Relaxed structures from a DFT study of gaseous V(O)H3; name: trihydridooxovanadium

They can include metastable forms and fragments. An ion may have rearranged or come apart. Learned potentials proposed many of the starting structures.

The neutral form of V(O)H3 (3 H, 1 O and 1 V atoms, singlet), relaxed in ωB97X-D3(BJ):
5
pbc="F F F"
V 0.009 -0.058 0.051
O -0.161 1.085 -0.955
H -0.869 0.428 1.329
H 1.613 -0.105 0.307
H -0.591 -1.349 -0.733

The cation of V(O)H3 (3 H, 1 O and 1 V atoms, charge +1, doublet), relaxed in ωB97X-D3(BJ):
5
pbc="F F F"
V -0.148 -0.736 0.65
O -1.133 -0.429 -0.734
H 0.968 0.889 0.885
H 1.526 0.357 0.829
H -1.212 -0.08 -1.629

The anion of V(O)H3 (3 H, 1 O and 1 V atoms, charge -1, doublet), relaxed in ωB97X-D3(BJ):
5
pbc="F F F"
V 0.057 0.001 -0.122
O -0.23 1.266 -1.031
H -0.778 0.319 1.297
H 1.685 -0.123 0.482
H -0.734 -1.463 -0.626
